Relaxed point defects in TiSn9O20 (C2/m)

Each is one defect in a periodic cell, named by the atoms that it adds and removes. Nearby atoms may have rearranged, and its site needn't be the most stable one. Unless it was free, the lattice is the bulk crystal's, which may come from another functional.

One interstitial Sn atom (O60Sn28Ti3, charge +4), loosely relaxed in r2SCAN:
91
Lattice="0.3188 -6.7054 -7.4182 -6.8705 3.3527 -7.4155 7.5081 3.3527 -7.421" pbc="T T T"
O 1.71 0.041 -20.442
O -0.595 -1.181 -19.295
Sn 0.847 0.088 -18.612
O 2.183 -1.323 -17.857
O 2.213 1.321 -17.775
O 0.216 3.425 -17.458
Sn 3.634 -0.009 -17.113
O -0.105 -0.085 -16.72
O 5.042 -1.284 -16.367
O -2.116 -2.05 -16.313
Sn -2.142 0.035 -16.312
Sn -0.719 3.546 -15.707
O 2.616 -0.099 -15.273
Ti 0.808 -0.377 -15.148
O 0.767 2.111 -15.061
O 0.657 -2.128 -14.833
O 0.623 4.767 -14.813
O 5.889 -3.272 -14.409
O -1.164 0.116 -14.336
Sn 2.123 3.553 -14.196
Sn 2.083 -3.499 -14.084
O 5.42 -0.008 -13.79
O -1.73 -3.346 -13.742
O -1.539 3.17 -13.666
O -3.741 -1.322 -13.461
Sn -3.767 -3.34 -13.366
O -3.667 1.265 -13.355
Sn -0.101 1.639 -13.38
O 3.376 2.091 -13.396
O 3.365 -2.029 -13.345
Sn 3.406 0.037 -13.337
O 1.255 0.118 -13.042
Sn 4.853 -3.239 -12.629
Sn -2.413 -0.167 -12.542
O 0.923 3.192 -12.364
O 1.099 -3.405 -12.298
Sn -0.916 -3.409 -11.85
O -0.908 -1.338 -11.857
Sn 6.267 0.031 -11.929
O 6.25 -1.991 -11.811
O -1.012 1.283 -11.667
Sn -1.095 3.62 -11.552
O -2.944 -3.274 -11.484
O 4.233 0.045 -11.458
O -3.038 3.378 -11.439
Sn 0.467 -0.168 -10.947
O 3.942 -3.365 -10.796
O -3.274 -0.064 -10.762
O 3.893 3.323 -10.796
Sn 1.919 -3.392 -10.4
O 1.98 -1.353 -10.442
Sn -5.286 0.024 -10.427
O 1.857 1.259 -10.437
O -5.273 2.054 -10.432
Sn 1.906 3.305 -10.389
O -0.101 -3.278 -9.967
O -0.083 3.367 -9.878
Sn 3.296 -0.007 -9.624
Sn -3.945 3.364 -9.576
O -0.44 -0.049 -9.18
O -2.53 -2.05 -8.858
Sn -2.465 -0.023 -8.856
O -2.493 2.029 -8.94
Sn 4.711 3.404 -8.887
O 4.771 -1.258 -8.849
O 4.63 1.359 -8.835
O 2.725 -3.323 -8.494
O -4.477 0.09 -8.533
O 2.678 3.364 -8.486
Sn -1.08 -3.325 -8.161
Sn -1.112 3.233 -8.093
O 2.269 -0.038 -7.833
O -4.943 3.321 -7.818
O 0.332 -4.67 -7.46
Ti 0.292 -6.598 -7.434
O 0.3 -1.997 -7.381
O 0.325 1.948 -7.402
Ti 0.306 -0.041 -7.318
O -1.629 0.017 -6.963
Sn 1.719 -3.32 -6.72
Sn 3.129 -0.054 -5.964
O 3.258 1.995 -5.971
O -4.039 1.342 -5.861
O 1.092 -0.002 -5.562
Sn -2.649 -0.033 -5.176
O 0.792 -3.382 -4.906
O -1.241 -1.304 -4.441
O -1.275 1.279 -4.381
Sn 0.161 -0.012 -3.69
O 1.551 1.298 -2.95
O -0.753 -0.034 -1.824

One interstitial Sn atom (O60Sn28Ti3, charge +2), loosely relaxed in r2SCAN:
91
Lattice="0.3188 -6.7054 -7.4182 -6.8705 3.3527 -7.4155 7.5081 3.3527 -7.421" pbc="T T T"
O 1.7 0.05 -20.445
O -0.591 -1.189 -19.308
Sn 0.846 0.078 -18.611
O 2.21 -1.319 -17.899
O 2.205 1.324 -17.777
O 0.209 3.438 -17.458
Sn 3.629 -0.007 -17.109
O -0.092 -0.108 -16.731
O 5.049 -1.282 -16.373
O -2.126 -2.057 -16.306
Sn -2.145 0.03 -16.304
Sn -0.724 3.543 -15.7
O 2.623 -0.105 -15.28
Ti 0.804 -0.356 -15.144
O 0.772 2.105 -15.071
O 0.648 -2.115 -14.804
O 0.628 4.775 -14.822
O 5.893 -3.265 -14.405
O -1.171 0.12 -14.342
Sn 2.121 3.548 -14.191
Sn 2.078 -3.483 -14.09
O 5.427 -0.022 -13.791
O -1.733 -3.357 -13.741
O -1.543 3.172 -13.678
O -3.748 -1.332 -13.469
Sn -3.773 -3.343 -13.362
O -3.68 1.263 -13.353
Sn -0.101 1.639 -13.374
O 3.401 2.09 -13.407
O 3.371 -2.03 -13.339
Sn 3.405 0.036 -13.337
O 1.272 0.124 -13.025
Sn 4.854 -3.246 -12.628
Sn -2.411 -0.173 -12.547
O 0.944 3.195 -12.369
O 1.104 -3.423 -12.295
O -0.901 -1.349 -11.859
Sn 6.267 0.027 -11.927
Sn -0.914 -3.407 -11.85
O 6.245 -1.994 -11.802
O -1.021 1.285 -11.649
O -2.943 -3.264 -11.478
O 4.241 0.057 -11.457
Sn -1.107 3.608 -11.528
O -3.066 3.396 -11.439
Sn 0.471 -0.165 -10.949
O 3.941 -3.385 -10.798
O -3.281 -0.079 -10.763
O 3.912 3.315 -10.798
O 1.989 -1.359 -10.452
Sn 1.918 -3.394 -10.401
Sn -5.291 0.021 -10.422
O 1.86 1.263 -10.425
O -5.276 2.049 -10.436
Sn 1.914 3.313 -10.402
O -0.103 -3.272 -9.962
O -0.07 3.385 -9.854
Sn 3.296 -0.004 -9.626
Sn -3.947 3.361 -9.575
O -0.436 -0.064 -9.179
O 4.765 -1.259 -8.863
Sn -2.46 -0.02 -8.861
O -2.485 2.028 -8.945
Sn 4.712 3.406 -8.885
O -2.534 -2.047 -8.85
O 4.621 1.367 -8.828
O 2.707 -3.322 -8.497
O -4.474 0.103 -8.531
O 2.677 3.387 -8.488
Sn -1.08 -3.323 -8.16
Sn -1.106 3.243 -8.087
O 2.25 -0.046 -7.847
O -4.946 3.308 -7.821
O 0.332 -4.673 -7.466
Ti 0.292 -6.603 -7.439
O 0.287 -1.999 -7.364
O 0.325 1.949 -7.392
Ti 0.309 -0.038 -7.312
O -1.628 0.032 -6.966
Sn 1.715 -3.321 -6.719
Sn 3.132 -0.051 -5.977
O 3.257 2.004 -5.989
O -4.033 1.345 -5.86
O 1.083 0.005 -5.56
Sn -2.641 -0.032 -5.181
O 0.789 -3.394 -4.905
O -1.228 -1.306 -4.453
O -1.275 1.282 -4.372
Sn 0.161 -0.013 -3.69
O 1.534 1.298 -2.934
O -0.748 -0.036 -1.826

One interstitial Sn atom (O60Sn28Ti3, charge +3, atomic moments summing to 0.9 μB), loosely relaxed in r2SCAN:
91
Lattice="0.3188 -6.7054 -7.4182 -6.8705 3.3527 -7.4155 7.5081 3.3527 -7.421" pbc="T T T"
O 1.704 0.043 -20.441
O -0.595 -1.185 -19.301
Sn 0.845 0.083 -18.609
O 2.194 -1.322 -17.874
O 2.211 1.323 -17.78
O 0.214 3.43 -17.458
Sn 3.63 -0.008 -17.11
O -0.101 -0.09 -16.729
O 5.047 -1.283 -16.37
O -2.121 -2.054 -16.311
Sn -2.141 0.034 -16.307
Sn -0.72 3.543 -15.703
O 2.627 -0.098 -15.278
Ti 0.808 -0.365 -15.147
O 0.769 2.11 -15.067
O 0.655 -2.123 -14.822
O 0.625 4.771 -14.816
O 5.89 -3.269 -14.407
O -1.176 0.117 -14.338
Sn 2.122 3.549 -14.195
Sn 2.079 -3.489 -14.087
O 5.424 -0.011 -13.79
O -1.732 -3.349 -13.741
O -1.54 3.169 -13.67
O -3.747 -1.327 -13.46
Sn -3.77 -3.341 -13.364
O -3.674 1.264 -13.354
Sn -0.099 1.632 -13.381
O 3.387 2.092 -13.398
O 3.37 -2.029 -13.343
Sn 3.404 0.037 -13.339
O 1.266 0.117 -13.035
Sn 4.852 -3.243 -12.628
Sn -2.411 -0.169 -12.546
O 0.93 3.192 -12.367
O 1.102 -3.412 -12.295
Sn -0.915 -3.408 -11.851
O -0.905 -1.344 -11.856
Sn 6.267 0.03 -11.928
O 6.248 -1.992 -11.812
O -1.014 1.282 -11.661
O -2.944 -3.274 -11.481
O 4.237 0.048 -11.459
Sn -1.099 3.613 -11.545
O -3.049 3.385 -11.438
Sn 0.468 -0.166 -10.948
O 3.942 -3.372 -10.796
O -3.276 -0.068 -10.764
O 3.9 3.322 -10.797
Sn 1.92 -3.393 -10.4
O 1.983 -1.356 -10.443
Sn -5.287 0.022 -10.425
O 1.86 1.261 -10.434
O -5.275 2.051 -10.431
Sn 1.908 3.308 -10.395
O -0.101 -3.278 -9.965
O -0.08 3.371 -9.869
Sn 3.297 -0.005 -9.625
Sn -3.945 3.363 -9.575
O -0.438 -0.052 -9.18
O -2.529 -2.048 -8.859
O 4.767 -1.257 -8.854
Sn -2.462 -0.021 -8.86
O -2.49 2.029 -8.937
Sn 4.711 3.405 -8.887
O 4.629 1.363 -8.834
O 2.717 -3.326 -8.495
O -4.475 0.094 -8.532
O 2.677 3.369 -8.487
Sn -1.08 -3.323 -8.161
Sn -1.108 3.241 -8.09
O 2.261 -0.038 -7.839
O -4.945 3.317 -7.819
O 0.33 -4.671 -7.461
Ti 0.29 -6.6 -7.434
O 0.296 -1.998 -7.376
O 0.323 1.948 -7.393
Ti 0.307 -0.039 -7.314
O -1.629 0.021 -6.964
Sn 1.718 -3.32 -6.72
Sn 3.131 -0.053 -5.97
O 3.255 1.999 -5.978
O -4.037 1.344 -5.862
O 1.088 -0.001 -5.559
Sn -2.646 -0.032 -5.178
O 0.79 -3.384 -4.905
O -1.236 -1.304 -4.443
O -1.274 1.28 -4.379
Sn 0.161 -0.013 -3.689
O 1.545 1.297 -2.944
O -0.75 -0.034 -1.824

O in place of one Ti atom (O61Sn27Ti2, charge -2), loosely relaxed in r2SCAN:
90
Lattice="0.3188 -6.7054 -7.4182 -6.8705 3.3527 -7.4155 7.5081 3.3527 -7.421" pbc="T T T"
O 1.788 -0.031 -20.271
O -0.66 -1.305 -19.186
Sn 0.829 -0.003 -18.582
O 2.204 -1.323 -17.732
O 2.211 1.319 -17.741
O 0.186 3.363 -17.393
Sn 3.609 -0.007 -17.043
O -0.074 0.043 -16.67
O -2.057 -2.04 -16.415
Sn -2.129 -0.023 -16.351
O 5.024 -1.318 -16.336
Sn -0.81 3.297 -15.605
O 2.566 0.013 -15.244
Ti 0.635 -0.012 -14.862
O 0.535 4.715 -14.914
O 0.619 -1.98 -14.825
O 0.642 2.062 -14.833
O 5.685 -3.344 -14.371
O -1.294 0.037 -14.433
Sn 1.995 -3.361 -14.083
Sn 2.046 3.389 -14.11
O 5.408 0.001 -13.757
O -1.737 3.339 -13.768
O -1.726 -3.374 -13.744
Sn -3.833 -3.334 -13.36
O -3.769 1.314 -13.39
O 3.429 2.049 -13.351
O 3.352 -2.034 -13.302
O -3.716 -1.266 -13.335
Sn 3.387 0.001 -13.344
O 1.34 0.033 -13.009
Sn 4.843 -3.354 -12.621
Sn -2.336 0.031 -12.637
O 1.043 -3.373 -12.277
O 1.068 3.4 -12.312
Sn -0.967 -3.357 -11.854
O -0.955 -1.293 -11.862
Sn 6.248 -0.035 -11.884
O 6.205 -2.053 -11.766
O -0.951 1.326 -11.846
Sn -0.953 3.377 -11.843
O 4.221 0.013 -11.453
O -2.975 3.346 -11.474
O -2.957 -3.354 -11.439
Sn 0.453 -0.002 -11.143
O 3.876 -3.37 -10.811
O -3.264 -0.016 -10.79
O 3.932 3.312 -10.739
O 1.881 1.305 -10.46
O -5.244 2.027 -10.476
Sn 1.861 -3.378 -10.378
O 1.876 -1.315 -10.442
Sn -5.288 -0.012 -10.4
Sn 1.901 3.356 -10.402
O -0.15 -3.289 -9.974
O -0.101 3.322 -9.966
Sn 3.244 -0.01 -9.653
Sn -3.882 3.349 -9.627
O -0.414 -0.006 -9.264
O -2.407 2.025 -8.973
O 4.665 -1.336 -8.925
Sn -2.456 0 -8.888
O 4.634 1.259 -8.871
O -2.497 -2.048 -8.847
Sn 4.665 3.331 -8.756
O 2.718 -3.337 -8.51
O -4.495 0.057 -8.485
O 2.625 3.326 -8.475
O -6.746 2.731 -8.213
Sn -1.069 -3.379 -8.123
Sn -1.076 3.338 -8.136
O 2.238 0.01 -7.864
O -4.604 3.44 -7.836
O 0.32 -4.6 -7.469
O 0.309 -1.931 -7.403
Ti 0.303 -0.031 -7.433
O 0.304 2.01 -7.41
O -1.628 0.024 -6.98
Sn 1.695 -3.412 -6.714
Sn 3.095 0 -5.968
O -4.043 1.281 -5.913
O 3.054 2.029 -5.898
O 1.056 0.013 -5.61
Sn -2.651 -0.011 -5.166
O 0.758 -3.348 -4.864
O -1.245 -1.333 -4.471
O -1.262 1.271 -4.329
Sn 0.204 -0.056 -3.771
O 1.535 1.277 -2.989
O -0.801 -0.388 -1.896

O in place of one Ti atom (O61Sn27Ti2, charge -4), loosely relaxed in r2SCAN:
90
Lattice="0.3188 -6.7054 -7.4182 -6.8705 3.3527 -7.4155 7.5081 3.3527 -7.421" pbc="T T T"
O 1.801 -0.045 -20.243
O -0.68 -1.355 -18.953
Sn 0.833 -0.023 -18.57
O 2.214 -1.327 -17.718
O 2.197 1.332 -17.745
O 0.175 3.318 -17.426
Sn 3.617 0.04 -17.085
O -0.065 0.041 -16.663
O 5.021 -1.259 -16.465
O -2.074 -2.034 -16.389
Sn -2.109 -0.001 -16.322
Sn -0.717 3.426 -15.549
O 2.61 -0.024 -15.252
O 0.776 4.551 -14.98
O 0.665 -2.013 -14.869
Ti 0.671 0.025 -14.883
O 0.645 1.924 -14.813
O 5.566 -2.761 -14.57
O -1.276 -0.032 -14.419
Sn 2.042 -3.356 -14.13
Sn 2.052 3.357 -14.123
O -1.735 -3.331 -13.787
O 5.423 0.003 -13.79
O -1.723 3.299 -13.734
Sn -3.858 -3.355 -13.433
O -3.706 -1.278 -13.384
O -3.74 1.306 -13.401
O 3.444 2.017 -13.382
Sn 3.414 -0.032 -13.349
O 3.371 -2.069 -13.242
O 1.381 -0.023 -12.996
Sn 4.864 -3.411 -12.583
Sn -2.318 0.001 -12.648
O 1.06 -3.333 -12.311
O 1.091 3.346 -12.275
Sn -0.964 -3.359 -11.897
Sn 6.277 -0.041 -11.916
O 6.23 -2.077 -11.824
O -0.936 -1.3 -11.84
O -0.929 1.298 -11.849
Sn -0.926 3.352 -11.825
O -2.966 -3.318 -11.5
O 4.253 -0.014 -11.457
O -2.955 3.316 -11.458
Sn 0.499 -0.007 -11.144
O 3.906 3.325 -10.867
O 3.908 -3.323 -10.786
O -3.266 -0.012 -10.828
O 1.94 1.284 -10.451
O -5.245 2.039 -10.484
Sn 1.886 -3.373 -10.409
O 1.912 -1.317 -10.418
Sn -5.3 0.018 -10.361
Sn 1.917 3.345 -10.385
O -0.124 -3.326 -10.012
O -0.079 3.245 -9.944
Sn 3.308 -0.024 -9.628
Sn -3.899 3.356 -9.621
O -0.376 0.01 -9.287
O -2.409 2.03 -8.969
Sn 4.808 3.359 -9.009
O -2.44 -2.044 -8.899
O 4.737 -1.299 -8.86
Sn -2.414 -0.004 -8.945
O 4.679 1.296 -8.898
O 2.73 -3.315 -8.52
O -4.417 -0.052 -8.507
O 2.726 3.308 -8.508
Sn -1.053 -3.424 -8.165
Sn -1.059 3.343 -8.142
O -4.728 3.39 -7.883
O 2.278 0.014 -7.849
O 0.351 -4.586 -7.45
O 0.324 -1.933 -7.442
Ti 0.329 -0.032 -7.41
O 0.333 2 -7.411
O -1.596 0.011 -7.042
Sn 1.711 -3.388 -6.717
O 5.736 2.595 -6.619
O -4.009 1.27 -5.974
Sn 3.107 -0.011 -5.94
O 3.055 2.024 -5.879
O 1.06 -0.017 -5.598
Sn -2.626 -0.024 -5.256
O 0.791 -3.347 -4.863
O -1.237 -1.346 -4.551
O -1.245 1.304 -4.524
Sn 0.154 -0.02 -3.718
O 1.615 1.306 -3.089
O -0.811 -0.056 -2.033

O in place of one Ti atom (O61Sn27Ti2, charge -1, atomic moments summing to 0.9 μB), loosely relaxed in r2SCAN:
90
Lattice="0.3188 -6.7054 -7.4182 -6.8705 3.3527 -7.4155 7.5081 3.3527 -7.421" pbc="T T T"
O 1.773 -0.072 -20.295
O -0.66 -1.309 -19.198
Sn 0.825 -0.006 -18.586
O 2.215 1.311 -17.767
O 2.199 -1.321 -17.733
O 0.186 3.34 -17.398
Sn 3.607 -0.007 -17.041
O -0.083 0.04 -16.672
O -2.111 -2.052 -16.362
O 5.024 -1.323 -16.329
Sn -2.137 -0.019 -16.344
Sn -0.814 3.293 -15.623
O 2.566 0.022 -15.245
O 0.623 4.754 -15.029
Ti 0.636 -0.031 -14.865
O 0.614 -1.98 -14.826
O 0.649 2.11 -14.837
O 5.677 -3.354 -14.387
O -1.289 0.046 -14.433
Sn 1.993 -3.369 -14.081
Sn 2.084 3.356 -14.09
O -1.75 -3.381 -13.751
O 5.419 0.019 -13.756
O -1.722 3.37 -13.787
O -3.716 -1.285 -13.37
O -3.759 1.311 -13.399
Sn -3.839 -3.346 -13.343
O 3.364 -2.043 -13.319
Sn 3.396 -0.009 -13.346
O 3.455 2.038 -13.331
O 1.344 0.04 -13.019
Sn 4.84 -3.358 -12.615
Sn -2.339 0.022 -12.641
O 1.041 -3.375 -12.278
O 1.073 3.409 -12.318
Sn -0.97 -3.354 -11.854
O -0.955 -1.294 -11.868
Sn 6.254 -0.036 -11.887
O -0.953 1.326 -11.855
Sn -0.947 3.372 -11.86
O 6.214 -2.059 -11.789
O 4.228 0.001 -11.457
O -2.971 3.339 -11.496
O -2.96 -3.36 -11.437
Sn 0.454 0.002 -11.152
O 3.878 -3.377 -10.807
O -3.269 -0.01 -10.794
O 3.927 3.324 -10.741
O 1.877 -1.308 -10.453
O 1.88 1.312 -10.468
Sn 1.861 -3.366 -10.377
Sn -5.291 -0.021 -10.393
O -5.268 2.026 -10.432
Sn 1.888 3.36 -10.402
O -0.148 -3.293 -9.975
O -0.118 3.334 -9.971
Sn 3.246 -0.002 -9.666
Sn -3.871 3.342 -9.666
O -0.416 0.002 -9.27
O -2.428 2.026 -8.961
O -2.492 -2.054 -8.854
O 4.653 -1.332 -8.922
Sn -2.453 -0.01 -8.889
O 4.654 1.272 -8.896
Sn 4.636 3.335 -8.777
O 2.711 -3.337 -8.51
O -4.487 0.034 -8.48
O 2.613 3.324 -8.477
Sn -1.064 -3.38 -8.125
Sn -1.078 3.33 -8.136
O 7.472 2.837 -7.962
O 2.242 0.021 -7.878
O -4.683 3.334 -7.864
O 0.321 -4.606 -7.458
O 0.314 -1.932 -7.411
Ti 0.306 -0.033 -7.448
O 0.299 2.011 -7.407
O -1.618 0.015 -6.974
Sn 1.691 -3.4 -6.714
Sn 3.107 -0.001 -5.995
O -4.027 1.276 -5.914
O 3.064 2.029 -5.907
O 1.072 0.009 -5.619
Sn -2.629 -0.012 -5.157
O 0.765 -3.334 -4.862
O -1.241 -1.322 -4.396
O -1.252 1.273 -4.311
Sn 0.23 -0.041 -3.786
O 1.549 1.282 -2.987
O -0.724 -0.336 -1.783

O in place of one Ti atom (O61Sn27Ti2, charge -3, atomic moments summing to 0.9 μB), loosely relaxed in r2SCAN:
90
Lattice="0.3188 -6.7054 -7.4182 -6.8705 3.3527 -7.4155 7.5081 3.3527 -7.421" pbc="T T T"
O 1.768 -0.057 -20.244
O -0.687 -1.336 -19.011
Sn 0.84 -0.015 -18.543
O 2.214 -1.33 -17.713
O 2.209 1.33 -17.741
O 0.177 3.309 -17.428
Sn 3.626 0.023 -17.084
O -0.082 0.034 -16.662
O -2.077 -2.03 -16.384
O 5.017 -1.276 -16.397
Sn -2.13 -0.006 -16.273
Sn -0.718 3.39 -15.566
O 2.608 -0.025 -15.255
O 0.682 -2.015 -14.869
Ti 0.68 0.02 -14.882
O 0.719 4.564 -14.934
O 0.655 1.921 -14.823
O 5.666 -2.901 -14.548
O -1.272 -0.032 -14.402
Sn 2.063 -3.359 -14.137
Sn 2.039 3.372 -14.122
O -1.739 -3.332 -13.79
O 5.424 -0.003 -13.788
O -1.726 3.323 -13.743
Sn -3.874 -3.36 -13.425
O -3.719 -1.286 -13.364
Sn 3.417 -0.019 -13.354
O -3.745 1.295 -13.395
O 3.443 2.026 -13.398
O 3.44 -2.075 -13.301
O 1.391 -0.033 -12.994
Sn -2.323 -0.009 -12.637
Sn 4.838 -3.392 -12.485
O 1.09 -3.341 -12.311
O 1.081 3.344 -12.276
Sn -0.955 -3.359 -11.915
Sn 6.272 -0.026 -11.913
O 6.235 -2.077 -11.841
O -0.933 -1.305 -11.842
O -0.932 1.297 -11.849
Sn -0.932 3.346 -11.833
O -2.961 -3.34 -11.495
O 4.248 -0.025 -11.458
O -2.957 3.327 -11.453
Sn 0.497 -0.009 -11.146
O 3.881 3.334 -10.91
O -3.267 -0.012 -10.82
O 3.884 -3.309 -10.735
O -5.249 2.043 -10.488
Sn 1.861 -3.374 -10.376
O 1.907 -1.317 -10.41
Sn -5.298 0.02 -10.366
O 1.929 1.289 -10.442
Sn 1.903 3.345 -10.389
O -0.143 -3.323 -10.019
O -0.09 3.278 -9.95
Sn 3.302 -0.018 -9.63
Sn -3.903 3.355 -9.608
O -0.38 0.007 -9.286
Sn 4.808 3.364 -9.107
O -2.405 2.036 -8.967
O -2.453 -2.039 -8.895
O 4.725 -1.304 -8.857
Sn -2.426 0.007 -8.939
O 4.689 1.3 -8.91
O 2.709 -3.327 -8.494
O -4.435 -0.027 -8.505
O 2.768 3.318 -8.517
Sn -1.049 -3.375 -8.165
Sn -1.058 3.352 -8.139
O -4.743 3.393 -7.875
O 2.284 0.024 -7.845
O 0.304 -4.586 -7.436
O 0.337 -1.924 -7.435
Ti 0.339 -0.02 -7.429
O 0.353 2.007 -7.427
O -1.59 0.016 -7.049
Sn 1.693 -3.409 -6.703
O 5.756 2.545 -6.707
O -4.014 1.274 -5.984
Sn 3.11 -0.023 -5.937
O 3.146 2.039 -5.916
O 1.072 0.011 -5.6
Sn -2.621 -0.015 -5.279
O 0.781 -3.35 -4.858
O -1.243 -1.336 -4.545
O -1.247 1.306 -4.52
Sn 0.158 -0.01 -3.726
O 1.617 1.309 -3.084
O -0.799 -0.046 -2.029

O in place of one Ti atom (O61Sn27Ti2, charge +1, atomic moments summing to 0.8 μB), loosely relaxed in r2SCAN:
90
Lattice="0.3188 -6.7054 -7.4182 -6.8705 3.3527 -7.4155 7.5081 3.3527 -7.421" pbc="T T T"
O 1.747 0.021 -20.349
O -0.622 -1.298 -19.256
Sn 0.802 0.021 -18.553
O 2.206 -1.303 -17.816
O 2.217 1.312 -17.788
O 0.188 3.336 -17.401
Sn 3.594 -0.007 -17.032
O -0.098 0.025 -16.663
O -2.159 -2.057 -16.321
O 5.028 -1.321 -16.329
Sn -2.149 -0.024 -16.309
Sn -0.823 3.265 -15.636
O 2.558 0.005 -15.249
O 0.583 4.772 -15.061
O 0.61 -1.986 -14.816
Ti 0.632 -0.039 -14.842
O 0.649 2.108 -14.843
O 5.712 -3.217 -14.413
O -1.29 0.036 -14.416
Sn 2.002 -3.364 -14.088
Sn 2.091 3.335 -14.098
O 5.443 -0.016 -13.756
O -1.713 3.38 -13.802
O -1.745 -3.382 -13.729
O -3.72 -1.288 -13.393
Sn 3.405 -0.01 -13.354
O -3.724 1.326 -13.375
O 3.477 2.036 -13.356
Sn -3.794 -3.332 -13.279
O 3.402 -2.051 -13.339
O 1.354 0.034 -13.017
Sn 4.843 -3.356 -12.589
Sn -2.321 0.004 -12.621
O 1.066 -3.396 -12.266
O 1.079 3.41 -12.331
Sn 6.245 -0.018 -11.871
Sn -0.929 3.369 -11.889
Sn -0.94 -3.363 -11.831
O 6.216 -2.05 -11.797
O -0.941 -1.309 -11.843
O -0.95 1.324 -11.845
O 4.224 0.007 -11.463
O -2.95 3.375 -11.527
O -2.939 -3.347 -11.412
Sn 0.459 0.006 -11.144
O 3.886 -3.406 -10.787
O -3.269 -0.009 -10.791
O 3.908 3.326 -10.769
O 1.875 -1.31 -10.452
O 1.871 1.32 -10.458
Sn 1.876 -3.356 -10.369
Sn -5.291 -0.015 -10.393
O -5.26 2.034 -10.446
Sn 1.87 3.365 -10.412
O -0.142 3.356 -9.976
O -0.128 -3.337 -9.931
Sn 3.238 0.003 -9.672
Sn -3.85 3.361 -9.732
O -0.427 0.007 -9.258
O 4.633 -1.34 -8.927
Sn -2.465 -0.014 -8.881
O 4.642 1.275 -8.878
O -2.49 2.041 -8.908
O -2.502 -2.057 -8.847
Sn 4.626 3.333 -8.839
O 2.688 -3.353 -8.487
O -4.496 0.026 -8.483
O 2.616 3.357 -8.491
Sn -1.083 -3.369 -8.116
Sn -1.088 3.341 -8.131
O 2.228 0.004 -7.883
O 7.333 2.808 -7.925
O -4.65 3.053 -7.851
O 0.407 -4.666 -7.488
O 0.303 -1.971 -7.402
Ti 0.301 -0.009 -7.449
O 0.301 2.012 -7.415
O -1.618 0.024 -6.974
Sn 1.721 -3.317 -6.676
Sn 3.121 0.017 -6.023
O 3.112 2.048 -5.954
O -4.059 1.298 -5.891
O 1.087 0.017 -5.621
Sn -2.631 -0.003 -5.168
O 0.759 -3.352 -4.872
O -1.242 -1.314 -4.4
O -1.253 1.273 -4.304
Sn 0.23 -0.038 -3.792
O 1.531 1.277 -2.922
O -0.769 -0.334 -1.788

O in place of one Sn atom (O61Sn26Ti3, charge -2), loosely relaxed in r2SCAN:
90
Lattice="0.3188 -6.7054 -7.4182 -6.8705 3.3527 -7.4155 7.5081 3.3527 -7.421" pbc="T T T"
O 1.527 -0.023 -20.429
O -0.66 -1.315 -19.185
Sn 0.829 0 -18.574
O 2.194 -1.311 -17.771
O 2.178 1.315 -17.756
O 0.209 3.377 -17.371
Sn 3.608 0.009 -17.035
O -0.095 -0.005 -16.677
O -2.156 -2.061 -16.28
Sn -2.145 -0.006 -16.316
O 4.997 -1.29 -16.196
Sn -0.759 3.372 -15.568
O 2.565 0.009 -15.24
Ti 0.62 0.038 -14.862
O 0.572 -2.016 -14.813
O 0.653 2.014 -14.842
O 0.623 4.677 -14.832
Ti -6.426 -3.327 -14.744
O 5.857 -3.374 -14.395
O -1.27 0.061 -14.431
Sn 1.996 -3.339 -14.09
Sn 2.039 3.415 -14.145
O -1.746 3.375 -13.769
O -1.746 -3.702 -13.746
O 5.435 0.034 -13.72
O -3.666 -1.269 -13.432
Sn 3.404 0.026 -13.355
O -3.757 1.357 -13.351
O 3.452 2.131 -13.359
O 3.414 -2.035 -13.337
O 1.374 0.033 -13.006
Sn 4.872 -3.354 -12.633
Sn -2.355 -0.033 -12.644
O 1.005 -3.337 -12.286
O 1.124 3.402 -12.31
O -0.911 -1.307 -11.896
O -0.951 1.31 -11.864
Sn -0.923 3.361 -11.891
O 6.2 -2.042 -11.768
Sn 6.251 -0.018 -11.837
Sn -1.023 -3.352 -11.744
O 4.215 0.048 -11.453
O -2.936 3.371 -11.444
O -2.902 -3.314 -11.285
Sn 0.468 0.009 -11.144
O 3.914 -3.347 -10.808
O -3.246 -0.024 -10.776
O 3.936 3.372 -10.793
O -5.242 2.026 -10.521
Sn 1.892 -3.347 -10.423
O 1.9 -1.292 -10.442
Sn -5.272 -0.011 -10.416
O 1.895 1.319 -10.433
Sn 1.926 3.367 -10.395
O -0.098 3.325 -10.003
O -0.102 -3.325 -9.904
Sn 3.271 0.006 -9.628
Sn -3.914 3.355 -9.632
O -0.405 -0.015 -9.264
O 4.706 -1.301 -8.906
Sn -2.438 -0.004 -8.883
O 4.679 1.305 -8.892
O -2.465 2.037 -8.94
Sn 4.748 3.37 -8.852
O -2.505 -2.028 -8.757
O 2.692 -3.323 -8.531
O -4.482 0.043 -8.5
O 2.688 3.351 -8.479
Sn -1.05 3.319 -8.211
Sn -1.065 -3.344 -8.09
O -5.134 3.366 -8.082
O 2.26 0.014 -7.842
O 0.294 -4.666 -7.384
O 0.357 -1.999 -7.379
Ti 0.342 -0.046 -7.387
O 0.329 2.007 -7.443
O -1.572 -0.007 -6.982
Sn 1.767 -3.435 -6.676
O -3.478 2.817 -6.378
O -3.848 1.366 -6.047
Sn 3.082 0.015 -5.914
O 3.092 2.058 -5.926
O 1.026 0.027 -5.583
Sn -2.571 -0.015 -5.17
O 0.75 -3.389 -4.868
O -1.224 -1.327 -4.412
O -1.23 1.295 -4.377
Sn 0.166 -0.007 -3.642
O 1.618 1.325 -3.102
O -0.777 -0.004 -1.843
